Relaxed structures: Cmcm ZrSi2(001) on I41/amd HfSiO4(110)

4 cells of ZrSi2(001) on 4 of HfSiO4(110), with [310] along [1-10]; the film is strained by +2.6% and −1.2% in the plane and −0.4% along its normal. The learned potential PET-MAD placed the film on the substrate, for up to three pairs of terminations. DFT then relaxed up to 6 Å on each side of the interface, with the rest of the substrate held and the rest of the film rigid, and the same atoms of each slab alone.

The strained slab of Cmcm ZrSi2(001) alone (56 Si and 28 Zr atoms), relaxed in r2SCAN+rVV10:
84
Lattice="-7.7998 5.0152 0 -6.4495 -10.0304 0 0 0 25.6" pbc="T T F"
Si -9.447 -6.734 7.204
Si -9.785 -2.973 7.204
Si -2.66 -0.465 7.204
Si -10.123 0.789 7.204
Si -6.081 -8.347 7.434
Zr -4.18 -6.286 7.386
Zr -11.642 -5.032 7.386
Si -6.418 -4.585 7.434
Zr -4.518 -2.524 7.386
Si -6.756 -0.824 7.434
Zr -4.855 1.237 7.386
Si -7.094 2.937 7.434
Zr -8.325 -8.545 9.082
Si -6.34 -6.475 9.079
Si -13.802 -5.221 9.079
Zr -8.662 -4.784 9.082
Si -6.677 -2.713 9.079
Zr -1.537 -2.276 9.082
Zr -9 -1.022 9.082
Si -7.015 1.048 9.079
Si -10.761 -6.857 9.151
Si -3.636 -4.349 9.151
Si -11.099 -3.096 9.151
Si -3.974 -0.588 9.151
Si -6.169 -8.359 10.964
Si -9.204 -6.721 10.956
Zr -4.215 -6.292 10.981
Zr -11.678 -5.038 10.981
Si -6.506 -4.598 10.964
Si -9.542 -2.96 10.956
Zr -4.553 -2.531 10.981
Si -6.844 -0.836 10.964
Si -2.417 -0.452 10.956
Si -9.879 0.801 10.956
Zr -4.891 1.23 10.981
Si -7.181 2.925 10.964
Zr -8.291 -8.541 12.801
Si -10.765 -6.859 12.8
Si -6.353 -6.478 12.801
Si -13.815 -5.224 12.801
Zr -8.629 -4.779 12.801
Si -3.64 -4.351 12.8
Si -11.102 -3.098 12.8
Si -6.69 -2.716 12.801
Zr -1.504 -2.272 12.801
Zr -8.966 -1.018 12.801
Si -3.978 -0.59 12.8
Si -7.028 1.045 12.801
Si -6.178 -8.364 14.584
Si -9.19 -6.724 14.629
Zr -4.232 -6.298 14.599
Zr -11.695 -5.044 14.599
Si -6.516 -4.603 14.584
Si -9.527 -2.962 14.629
Zr -4.57 -2.537 14.599
Si -6.853 -0.841 14.584
Si -2.403 -0.455 14.629
Si -9.865 0.799 14.629
Zr -4.907 1.225 14.599
Si -7.191 2.92 14.584
Si -10.736 -6.855 16.433
Si -3.611 -4.347 16.433
Si -11.073 -3.094 16.433
Si -3.949 -0.586 16.433
Zr -8.313 -8.543 16.505
Si -6.348 -6.479 16.476
Si -13.811 -5.225 16.476
Zr -8.651 -4.782 16.505
Si -6.686 -2.717 16.476
Zr -1.526 -2.274 16.505
Zr -8.988 -1.02 16.505
Si -7.024 1.044 16.476
Si -6.071 -8.356 18.097
Si -6.409 -4.594 18.097
Si -6.746 -0.833 18.097
Si -7.084 2.929 18.097
Zr -4.192 -6.294 18.184
Zr -11.655 -5.04 18.184
Zr -4.53 -2.532 18.184
Zr -4.868 1.229 18.184
Si -9.47 -6.746 18.416
Si -9.807 -2.985 18.416
Si -2.682 -0.477 18.416
Si -10.145 0.777 18.416
